Relaxed structures from a DFT study of Ir(PF3)2 adsorbed on Ir(111)

They can include metastable forms and reference structures, such as a clean host or a free molecule. Learned potentials proposed many of the starting structures, and made any amorphous part.

A slab (F6Ir97P2), relaxed in rev-vdW-DF2 with the first 64 atoms held:
105
Lattice="10.9144 0 0 -5.4572 9.4522 0 0 0 30" pbc="T T F"
Ir 1.364 0.788 6
Ir 4.093 0.788 6
Ir 6.822 0.788 6
Ir 9.55 0.788 6
Ir 0 3.151 6
Ir 2.729 3.151 6
Ir 5.457 3.151 6
Ir 8.186 3.151 6
Ir -1.364 5.514 6
Ir 1.364 5.514 6
Ir 4.093 5.514 6
Ir 6.822 5.514 6
Ir -2.729 7.877 6
Ir 0 7.877 6
Ir 2.729 7.877 6
Ir 5.457 7.877 6
Ir 0 0 8.228
Ir 2.729 0 8.228
Ir 5.457 0 8.228
Ir 8.186 0 8.228
Ir -1.364 2.363 8.228
Ir 1.364 2.363 8.228
Ir 4.093 2.363 8.228
Ir 6.822 2.363 8.228
Ir -2.729 4.726 8.228
Ir 0 4.726 8.228
Ir 2.729 4.726 8.228
Ir 5.457 4.726 8.228
Ir -4.093 7.089 8.228
Ir -1.364 7.089 8.228
Ir 1.364 7.089 8.228
Ir 4.093 7.089 8.228
Ir 0 1.575 10.456
Ir 2.729 1.575 10.456
Ir 5.457 1.575 10.456
Ir 8.186 1.575 10.456
Ir -1.364 3.938 10.456
Ir 1.364 3.938 10.456
Ir 4.093 3.938 10.456
Ir 6.822 3.938 10.456
Ir -2.729 6.301 10.456
Ir 0 6.301 10.456
Ir 2.729 6.301 10.456
Ir 5.457 6.301 10.456
Ir -4.093 8.665 10.456
Ir -1.364 8.665 10.456
Ir 1.364 8.665 10.456
Ir 4.093 8.665 10.456
Ir 1.364 0.788 12.684
Ir 4.093 0.788 12.684
Ir 6.822 0.788 12.684
Ir 9.55 0.788 12.684
Ir 0 3.151 12.684
Ir 2.729 3.151 12.684
Ir 5.457 3.151 12.684
Ir 8.186 3.151 12.684
Ir -1.364 5.514 12.684
Ir 1.364 5.514 12.684
Ir 4.093 5.514 12.684
Ir 6.822 5.514 12.684
Ir -2.729 7.877 12.684
Ir 0 7.877 12.684
Ir 2.729 7.877 12.684
Ir 5.457 7.877 12.684
Ir 5.464 0.003 14.897
Ir -1.359 2.36 14.899
Ir 1.371 2.36 14.897
Ir 4.104 2.365 14.9
Ir 6.824 2.375 14.917
Ir 0.005 4.723 14.905
Ir 2.739 4.727 14.907
Ir 5.455 4.727 14.911
Ir 8.177 4.718 14.917
Ir -1.364 7.082 14.897
Ir 1.373 7.084 14.905
Ir 4.098 7.08 14.907
Ir 6.826 7.078 14.9
Ir -5.452 9.448 14.897
Ir 2.734 9.45 14.905
Ir -2.725 9.45 14.904
Ir 5.474 1.546 17.075
Ir 0.016 1.566 17.083
Ir 2.741 1.563 17.082
Ir 8.205 1.559 17.085
Ir -1.341 3.929 17.085
Ir 1.373 3.926 17.081
Ir 4.056 3.9 17.125
Ir 6.872 3.909 17.134
Ir -2.695 6.302 17.075
Ir 0.012 6.296 17.085
Ir 2.731 6.3 17.091
Ir 5.471 6.353 17.125
Ir -4.076 8.66 17.082
Ir -1.35 8.656 17.083
Ir 1.375 8.657 17.085
Ir 4.108 8.664 17.081
Ir 5.411 4.755 19.192
F 5.713 1.73 20.346
F -2.726 5.979 20.356
F 3.493 2.552 20.605
P 4.967 3.105 20.552
P 6.623 5.958 20.553
F 6.383 7.514 20.597
F 5.201 3.241 22.102
F 6.609 5.695 22.104

A slab (F6Ir97P2), relaxed in rev-vdW-DF2 with the first 64 atoms held:
105
Lattice="10.9144 0 0 -5.4572 9.4522 0 0 0 30" pbc="T T F"
Ir 1.364 0.788 6
Ir 4.093 0.788 6
Ir 6.822 0.788 6
Ir 9.55 0.788 6
Ir 0 3.151 6
Ir 2.729 3.151 6
Ir 5.457 3.151 6
Ir 8.186 3.151 6
Ir -1.364 5.514 6
Ir 1.364 5.514 6
Ir 4.093 5.514 6
Ir 6.822 5.514 6
Ir -2.729 7.877 6
Ir 0 7.877 6
Ir 2.729 7.877 6
Ir 5.457 7.877 6
Ir 0 0 8.228
Ir 2.729 0 8.228
Ir 5.457 0 8.228
Ir 8.186 0 8.228
Ir -1.364 2.363 8.228
Ir 1.364 2.363 8.228
Ir 4.093 2.363 8.228
Ir 6.822 2.363 8.228
Ir -2.729 4.726 8.228
Ir 0 4.726 8.228
Ir 2.729 4.726 8.228
Ir 5.457 4.726 8.228
Ir -4.093 7.089 8.228
Ir -1.364 7.089 8.228
Ir 1.364 7.089 8.228
Ir 4.093 7.089 8.228
Ir 0 1.575 10.456
Ir 2.729 1.575 10.456
Ir 5.457 1.575 10.456
Ir 8.186 1.575 10.456
Ir -1.364 3.938 10.456
Ir 1.364 3.938 10.456
Ir 4.093 3.938 10.456
Ir 6.822 3.938 10.456
Ir -2.729 6.301 10.456
Ir 0 6.301 10.456
Ir 2.729 6.301 10.456
Ir 5.457 6.301 10.456
Ir -4.093 8.665 10.456
Ir -1.364 8.665 10.456
Ir 1.364 8.665 10.456
Ir 4.093 8.665 10.456
Ir 1.364 0.788 12.684
Ir 4.093 0.788 12.684
Ir 6.822 0.788 12.684
Ir 9.55 0.788 12.684
Ir 0 3.151 12.684
Ir 2.729 3.151 12.684
Ir 5.457 3.151 12.684
Ir 8.186 3.151 12.684
Ir -1.364 5.514 12.684
Ir 1.364 5.514 12.684
Ir 4.093 5.514 12.684
Ir 6.822 5.514 12.684
Ir -2.729 7.877 12.684
Ir 0 7.877 12.684
Ir 2.729 7.877 12.684
Ir 5.457 7.877 12.684
Ir 5.464 0.002 14.895
Ir 9.544 2.349 14.924
Ir 1.362 2.359 14.898
Ir 4.101 2.36 14.9
Ir 6.835 2.35 14.919
Ir -2.724 4.723 14.898
Ir 0.003 4.726 14.902
Ir 2.732 4.732 14.903
Ir 5.461 4.725 14.906
Ir -4.088 7.087 14.897
Ir -1.358 7.088 14.897
Ir 1.377 7.093 14.911
Ir 4.093 7.091 14.904
Ir -2.726 9.45 14.905
Ir 2.732 9.442 14.912
Ir 5.456 9.451 14.894
Ir 0.031 1.58 17.077
Ir 2.738 1.571 17.082
Ir 5.448 1.58 17.075
Ir 8.195 1.607 17.132
Ir -1.35 3.94 17.085
Ir 1.379 3.933 17.084
Ir 4.101 3.933 17.084
Ir 6.833 3.942 17.083
Ir -2.713 6.294 17.082
Ir 0.007 6.292 17.085
Ir 2.743 6.286 17.092
Ir 5.474 6.292 17.085
Ir 1.321 8.635 17.125
Ir 4.166 8.629 17.127
Ir -4.074 8.658 17.081
Ir -1.358 8.656 17.08
Ir 2.758 9.37 19.193
F 0.34 0.474 20.294
F 5.607 1.543 20.277
P 6.543 0.301 20.541
P 9.72 0.535 20.645
F -0.033 8.656 20.687
F 9.676 2.015 21.177
F 4.329 9.25 22.035
F 6.799 0.559 22.075

A slab (F6Ir97P2), relaxed in rev-vdW-DF2 with the first 64 atoms held:
105
Lattice="10.9144 0 0 -5.4572 9.4522 0 0 0 30" pbc="T T F"
Ir 1.364 0.788 6
Ir 4.093 0.788 6
Ir 6.822 0.788 6
Ir 9.55 0.788 6
Ir 0 3.151 6
Ir 2.729 3.151 6
Ir 5.457 3.151 6
Ir 8.186 3.151 6
Ir -1.364 5.514 6
Ir 1.364 5.514 6
Ir 4.093 5.514 6
Ir 6.822 5.514 6
Ir -2.729 7.877 6
Ir 0 7.877 6
Ir 2.729 7.877 6
Ir 5.457 7.877 6
Ir 0 0 8.228
Ir 2.729 0 8.228
Ir 5.457 0 8.228
Ir 8.186 0 8.228
Ir -1.364 2.363 8.228
Ir 1.364 2.363 8.228
Ir 4.093 2.363 8.228
Ir 6.822 2.363 8.228
Ir -2.729 4.726 8.228
Ir 0 4.726 8.228
Ir 2.729 4.726 8.228
Ir 5.457 4.726 8.228
Ir -4.093 7.089 8.228
Ir -1.364 7.089 8.228
Ir 1.364 7.089 8.228
Ir 4.093 7.089 8.228
Ir 0 1.575 10.456
Ir 2.729 1.575 10.456
Ir 5.457 1.575 10.456
Ir 8.186 1.575 10.456
Ir -1.364 3.938 10.456
Ir 1.364 3.938 10.456
Ir 4.093 3.938 10.456
Ir 6.822 3.938 10.456
Ir -2.729 6.301 10.456
Ir 0 6.301 10.456
Ir 2.729 6.301 10.456
Ir 5.457 6.301 10.456
Ir -4.093 8.665 10.456
Ir -1.364 8.665 10.456
Ir 1.364 8.665 10.456
Ir 4.093 8.665 10.456
Ir 1.364 0.788 12.684
Ir 4.093 0.788 12.684
Ir 6.822 0.788 12.684
Ir 9.55 0.788 12.684
Ir 0 3.151 12.684
Ir 2.729 3.151 12.684
Ir 5.457 3.151 12.684
Ir 8.186 3.151 12.684
Ir -1.364 5.514 12.684
Ir 1.364 5.514 12.684
Ir 4.093 5.514 12.684
Ir 6.822 5.514 12.684
Ir -2.729 7.877 12.684
Ir 0 7.877 12.684
Ir 2.729 7.877 12.684
Ir 5.457 7.877 12.684
Ir 0.006 0.003 14.903
Ir 2.729 0.006 14.897
Ir -1.351 2.365 14.891
Ir 1.372 2.386 14.924
Ir 4.087 2.367 14.903
Ir 6.828 2.358 14.893
Ir -2.721 4.724 14.904
Ir 0.023 4.716 14.92
Ir 2.725 4.718 14.921
Ir 5.446 4.717 14.908
Ir -1.358 7.082 14.9
Ir 1.369 7.073 14.905
Ir 4.084 7.072 14.91
Ir 6.815 7.079 14.898
Ir 0 9.448 14.893
Ir 2.734 9.449 14.891
Ir 2.751 1.54 17.08
Ir 5.477 1.547 17.077
Ir 0.004 1.554 17.071
Ir 8.201 1.565 17.073
Ir -1.369 3.932 17.073
Ir 4.204 3.853 17.108
Ir 6.858 3.926 17.081
Ir -2.727 6.298 17.08
Ir -0.013 6.317 17.079
Ir 5.467 6.292 17.095
Ir 2.711 6.41 17.107
Ir -4.082 8.651 17.078
Ir -1.361 8.655 17.077
Ir 1.366 8.677 17.073
Ir 4.114 8.673 17.082
Ir 1.341 3.911 17.343
Ir 3.187 4.979 19.105
P 1.173 3.815 19.635
F -0.214 2.989 19.816
F 1.93 2.786 20.59
F 0.628 4.977 20.58
F 5.568 6.491 20.717
P 4.234 5.677 20.882
F 4.743 4.615 21.921
F 3.489 6.658 21.856

A slab (F6Ir97P2), relaxed in rev-vdW-DF2 with the first 64 atoms held:
105
Lattice="10.9144 0 0 -5.4572 9.4522 0 0 0 30" pbc="T T F"
Ir 1.364 0.788 6
Ir 4.093 0.788 6
Ir 6.822 0.788 6
Ir 9.55 0.788 6
Ir 0 3.151 6
Ir 2.729 3.151 6
Ir 5.457 3.151 6
Ir 8.186 3.151 6
Ir -1.364 5.514 6
Ir 1.364 5.514 6
Ir 4.093 5.514 6
Ir 6.822 5.514 6
Ir -2.729 7.877 6
Ir 0 7.877 6
Ir 2.729 7.877 6
Ir 5.457 7.877 6
Ir 0 0 8.228
Ir 2.729 0 8.228
Ir 5.457 0 8.228
Ir 8.186 0 8.228
Ir -1.364 2.363 8.228
Ir 1.364 2.363 8.228
Ir 4.093 2.363 8.228
Ir 6.822 2.363 8.228
Ir -2.729 4.726 8.228
Ir 0 4.726 8.228
Ir 2.729 4.726 8.228
Ir 5.457 4.726 8.228
Ir -4.093 7.089 8.228
Ir -1.364 7.089 8.228
Ir 1.364 7.089 8.228
Ir 4.093 7.089 8.228
Ir 0 1.575 10.456
Ir 2.729 1.575 10.456
Ir 5.457 1.575 10.456
Ir 8.186 1.575 10.456
Ir -1.364 3.938 10.456
Ir 1.364 3.938 10.456
Ir 4.093 3.938 10.456
Ir 6.822 3.938 10.456
Ir -2.729 6.301 10.456
Ir 0 6.301 10.456
Ir 2.729 6.301 10.456
Ir 5.457 6.301 10.456
Ir -4.093 8.665 10.456
Ir -1.364 8.665 10.456
Ir 1.364 8.665 10.456
Ir 4.093 8.665 10.456
Ir 1.364 0.788 12.684
Ir 4.093 0.788 12.684
Ir 6.822 0.788 12.684
Ir 9.55 0.788 12.684
Ir 0 3.151 12.684
Ir 2.729 3.151 12.684
Ir 5.457 3.151 12.684
Ir 8.186 3.151 12.684
Ir -1.364 5.514 12.684
Ir 1.364 5.514 12.684
Ir 4.093 5.514 12.684
Ir 6.822 5.514 12.684
Ir -2.729 7.877 12.684
Ir 0 7.877 12.684
Ir 2.729 7.877 12.684
Ir 5.457 7.877 12.684
Ir 0.003 0.011 14.916
Ir 8.197 0.003 14.901
Ir -1.366 2.365 14.912
Ir 1.356 2.355 14.917
Ir 4.098 2.359 14.905
Ir 6.832 2.364 14.907
Ir 0.002 4.715 14.9
Ir 2.729 4.719 14.897
Ir 5.465 4.721 14.905
Ir 8.19 4.717 14.905
Ir -4.087 7.087 14.905
Ir -1.359 7.085 14.897
Ir 1.368 7.087 14.904
Ir 4.099 7.092 14.896
Ir -2.722 9.449 14.9
Ir 0.007 9.45 14.897
Ir 0.055 1.544 17.129
Ir 8.151 1.542 17.128
Ir 2.754 1.566 17.086
Ir 5.468 1.562 17.082
Ir 1.398 3.938 17.075
Ir 4.105 3.933 17.086
Ir 6.823 3.938 17.089
Ir -1.351 3.989 17.128
Ir -2.712 6.299 17.082
Ir 0.017 6.298 17.08
Ir 2.743 6.293 17.082
Ir 5.468 6.293 17.084
Ir -4.072 8.647 17.084
Ir 4.109 8.634 17.073
Ir -1.348 8.655 17.083
Ir 1.377 8.652 17.082
Ir -1.373 2.385 19.194
F 0.572 4.784 20.302
F 4.267 8.776 20.29
P 9.066 0.735 20.54
P -0.108 3.407 20.648
F 7.57 0.266 20.663
F 1.17 2.656 21.178
F -0.725 3.813 22.038
F 9.39 0.845 22.079

A slab (F6Ir97P2), relaxed in rev-vdW-DF2 with the first 64 atoms held:
105
Lattice="10.9144 0 0 -5.4572 9.4522 0 0 0 30" pbc="T T F"
Ir 1.364 0.788 6
Ir 4.093 0.788 6
Ir 6.822 0.788 6
Ir 9.55 0.788 6
Ir 0 3.151 6
Ir 2.729 3.151 6
Ir 5.457 3.151 6
Ir 8.186 3.151 6
Ir -1.364 5.514 6
Ir 1.364 5.514 6
Ir 4.093 5.514 6
Ir 6.822 5.514 6
Ir -2.729 7.877 6
Ir 0 7.877 6
Ir 2.729 7.877 6
Ir 5.457 7.877 6
Ir 0 0 8.228
Ir 2.729 0 8.228
Ir 5.457 0 8.228
Ir 8.186 0 8.228
Ir -1.364 2.363 8.228
Ir 1.364 2.363 8.228
Ir 4.093 2.363 8.228
Ir 6.822 2.363 8.228
Ir -2.729 4.726 8.228
Ir 0 4.726 8.228
Ir 2.729 4.726 8.228
Ir 5.457 4.726 8.228
Ir -4.093 7.089 8.228
Ir -1.364 7.089 8.228
Ir 1.364 7.089 8.228
Ir 4.093 7.089 8.228
Ir 0 1.575 10.456
Ir 2.729 1.575 10.456
Ir 5.457 1.575 10.456
Ir 8.186 1.575 10.456
Ir -1.364 3.938 10.456
Ir 1.364 3.938 10.456
Ir 4.093 3.938 10.456
Ir 6.822 3.938 10.456
Ir -2.729 6.301 10.456
Ir 0 6.301 10.456
Ir 2.729 6.301 10.456
Ir 5.457 6.301 10.456
Ir -4.093 8.665 10.456
Ir -1.364 8.665 10.456
Ir 1.364 8.665 10.456
Ir 4.093 8.665 10.456
Ir 1.364 0.788 12.684
Ir 4.093 0.788 12.684
Ir 6.822 0.788 12.684
Ir 9.55 0.788 12.684
Ir 0 3.151 12.684
Ir 2.729 3.151 12.684
Ir 5.457 3.151 12.684
Ir 8.186 3.151 12.684
Ir -1.364 5.514 12.684
Ir 1.364 5.514 12.684
Ir 4.093 5.514 12.684
Ir 6.822 5.514 12.684
Ir -2.729 7.877 12.684
Ir 0 7.877 12.684
Ir 2.729 7.877 12.684
Ir 5.457 7.877 12.684
Ir 0.003 0.011 14.916
Ir 8.197 0.003 14.901
Ir -1.366 2.365 14.912
Ir 1.356 2.355 14.917
Ir 4.098 2.36 14.905
Ir 6.832 2.364 14.907
Ir 0.002 4.715 14.9
Ir 2.728 4.719 14.897
Ir 5.465 4.721 14.905
Ir 8.19 4.717 14.905
Ir -4.087 7.087 14.905
Ir -1.359 7.085 14.897
Ir 1.368 7.087 14.904
Ir 4.099 7.092 14.896
Ir -2.723 9.449 14.9
Ir 0.007 9.45 14.897
Ir 0.054 1.543 17.13
Ir 8.15 1.542 17.126
Ir 2.753 1.566 17.086
Ir 5.467 1.563 17.082
Ir 1.398 3.938 17.076
Ir 4.105 3.933 17.085
Ir 6.823 3.938 17.089
Ir -1.35 3.989 17.128
Ir -2.712 6.299 17.082
Ir 0.017 6.298 17.08
Ir 2.742 6.293 17.082
Ir 5.468 6.294 17.084
Ir -4.073 8.647 17.084
Ir 4.109 8.634 17.073
Ir -1.348 8.655 17.083
Ir 1.377 8.652 17.082
Ir 9.536 2.384 19.193
F 0.629 4.733 20.3
F 4.233 8.779 20.308
P 9.035 0.742 20.539
F 7.534 0.281 20.642
P -0.12 3.396 20.659
F 1.108 2.61 21.254
F -0.765 3.866 22.016
F 9.334 0.86 22.082
